Na3Ag2AuF6 (C2/m)

This crystal was derived from NaAgF2 (C2/m; itself a constructed crystal) by replacing 33.3% of the Ag by Au in an ordered pattern.

PBEsol: plane-wave DFT (our DFT code), gave the structure
G0W0@PBEsol: many-body GW (VASP), at the PBEsol geometry
PET-MAD-S 1.6: machine-learned potential, relaxed for itself

Computing times, on virtual CPUs of a shared AMD EPYC server
Method | k-points | One run
PBEsol (our DFT code) | 5×5×4 | 35 s on 1 CPU
r2SCAN (our DFT code) | 5×5×4 | 28 s on 1 CPU
TASK (VASP) | 5×5×4 | not given
SCAN0 (VASP) | 3×3×2 | not given
HSE06 (Quantum ESPRESSO) | 3×3×2 | not given
G0W0@PBEsol (VASP) | 3×3×2 | not given
evGW0@r2SCAN (VASP) | 3×3×2 | not given
PET-MAD-S 1.6 | n/a | under 1 s on 1 CPU
One run is the wall time to compute the 12-atom cell from scratch, at fixed geometry with those k-points, plus any analysis of its bands, orbitals and charges, which differs between methods.

The G0W0@PBEsol gap is rough, as its basis and k-mesh aren't fully converged.

The crystal is monoclinic (C2/m). Its primitive cell in fractional coordinates:
a, b, c = 5.629, 5.629, 6.806 Å; α, β, γ = 82.11°, 97.89°, 60.04°
F 0.4017 0.5983 0.1966
F 0.728 0.9426 0.1857
F 0.0574 0.272 0.1857
F 0.5983 0.4017 0.8034
F 0.9426 0.728 0.8143
F 0.272 0.0574 0.8143
Na 0 0 0
Na 0.33 0.33 0
Na 0.67 0.67 0
Au 0.5 0.5 0.5
Ag 0.8362 0.8362 0.5
Ag 0.1638 0.1638 0.5

Property | PBEsol | G0W0@PBEsol | PET-MAD-S 1.6
Band gap (eV) | 1.97 | 3.85 | n/a
Formation energy (eV/atom) | −1.766 | n/a | −2.025
Volume per atom (Å³) | 14.97 | n/a | 15.03
Mean static permittivity | 5.8 | n/a | n/a
Bulk modulus (GPa) | 40 | n/a | 39

In PBEsol the gap is nearly direct in this ordered cell; the valence edge is mainly Au d, Ag d and F p. The self-consistent evGW0@r2SCAN in the program VASP gives a band gap of 4.58 eV.

At 0 K, PBEsol finds no imaginary vibration at the zone centre. Its PBEsol energy of mixing from NaAgF2 and NaAuF2 in the C2/m structure is −10 meV/atom.